Relaxed structures: Fm-3m Pt(100) on Fd-3m Ti2C(100)

5 cells of Pt(100) on 1 of Ti2C(100), with [031] along [011]; the film is strained by −2.1% and −2.1% in the plane and +3.2% along its normal. The learned potential PET-MAD placed the film on the substrate, for up to three pairs of terminations. DFT then relaxed up to 6 Å on each side of the interface, with the rest of the substrate held and the rest of the film rigid, and the same atoms of each slab alone.

The interface (C12Pt30Ti24), relaxed in r2SCAN+rVV10:
66
Lattice="6.0895 0 0 0 6.0895 0 0 0 36" pbc="T T F"
C 1.515 0 6.525
C 4.572 6.088 6.527
Ti 3.043 1.426 6.678
Ti 0.002 4.67 6.749
Ti 3.044 4.661 6.676
Ti 6.089 1.419 6.756
Ti 4.506 0 8.737
C 3.044 1.513 8.736
Ti 1.597 3.045 8.746
Ti 4.488 3.047 8.746
C 3.044 4.576 8.735
Ti 1.582 6.088 8.738
Ti 3.044 1.598 10.824
C 1.52 3.044 10.849
C 4.57 3.044 10.848
Ti 3.045 4.496 10.826
Ti 0 1.595 10.896
Ti 0.001 4.496 10.894
Ti 1.448 3.044 12.949
Ti 4.646 3.049 12.947
Ti 1.452 0.001 13.036
Ti 4.643 0.005 13.036
C 0.001 1.522 12.99
C 0.004 4.573 12.987
C 4.566 0.014 15.14
Ti 0.003 1.454 15.08
Ti 0.001 4.641 15.075
C 1.531 6.082 15.138
Ti 3.034 1.439 15.209
Ti 3.068 4.656 15.193
C 3.095 4.539 17.249
Ti 4.527 0.089 17.284
C 3.022 1.545 17.285
Ti 1.595 3.019 17.268
Ti 4.581 3.082 17.307
Ti 1.541 5.985 17.278
Pt 2.357 1.264 19.301
Pt 3.521 4.771 19.294
Pt 6.012 6.052 19.37
Pt 1.022 3.665 19.491
Pt 4.814 2.329 19.568
Pt 4.135 0.539 21.489
Pt 0.549 1.756 21.486
Pt 2.941 3.012 21.503
Pt 5.349 4.252 21.498
Pt 1.752 5.449 21.471
Pt 2.335 1.178 23.518
Pt 4.779 2.383 23.493
Pt 1.114 3.617 23.495
Pt 3.554 4.827 23.53
Pt 5.994 6.045 23.506
Pt 4.163 0.565 25.517
Pt 0.51 1.783 25.517
Pt 2.946 3.001 25.517
Pt 5.381 4.218 25.517
Pt 1.728 5.436 25.517
Pt 2.336 1.172 27.541
Pt 4.771 2.39 27.541
Pt 1.118 3.608 27.541
Pt 3.554 4.826 27.541
Pt 5.989 6.044 27.541
Pt 4.16 0.564 29.516
Pt 0.506 1.782 29.516
Pt 2.942 3 29.516
Pt 5.378 4.218 29.516
Pt 1.724 5.435 29.516

The strained slab of Fm-3m Pt(100) alone (Pt30), relaxed in r2SCAN+rVV10:
30
Lattice="6.0895 0 0 0 6.0895 0 0 0 23.04" pbc="T T F"
Pt 2.35 1.185 6.529
Pt 4.786 2.403 6.529
Pt 1.132 3.62 6.529
Pt 3.568 4.839 6.529
Pt 6.003 6.057 6.529
Pt 4.177 0.575 8.497
Pt 0.523 1.793 8.498
Pt 2.959 3.011 8.498
Pt 5.395 4.229 8.498
Pt 1.741 5.447 8.497
Pt 2.351 1.183 10.507
Pt 4.787 2.401 10.508
Pt 1.133 3.619 10.507
Pt 3.569 4.836 10.507
Pt 6.005 6.054 10.507
Pt 4.179 0.572 12.528
Pt 0.526 1.79 12.528
Pt 2.961 3.008 12.528
Pt 5.397 4.226 12.528
Pt 1.744 5.444 12.528
Pt 2.351 1.18 14.552
Pt 4.787 2.398 14.552
Pt 1.133 3.616 14.552
Pt 3.569 4.833 14.552
Pt 6.005 6.051 14.552
Pt 4.176 0.571 16.526
Pt 0.522 1.789 16.526
Pt 2.958 3.007 16.526
Pt 5.394 4.225 16.526
Pt 1.74 5.443 16.526
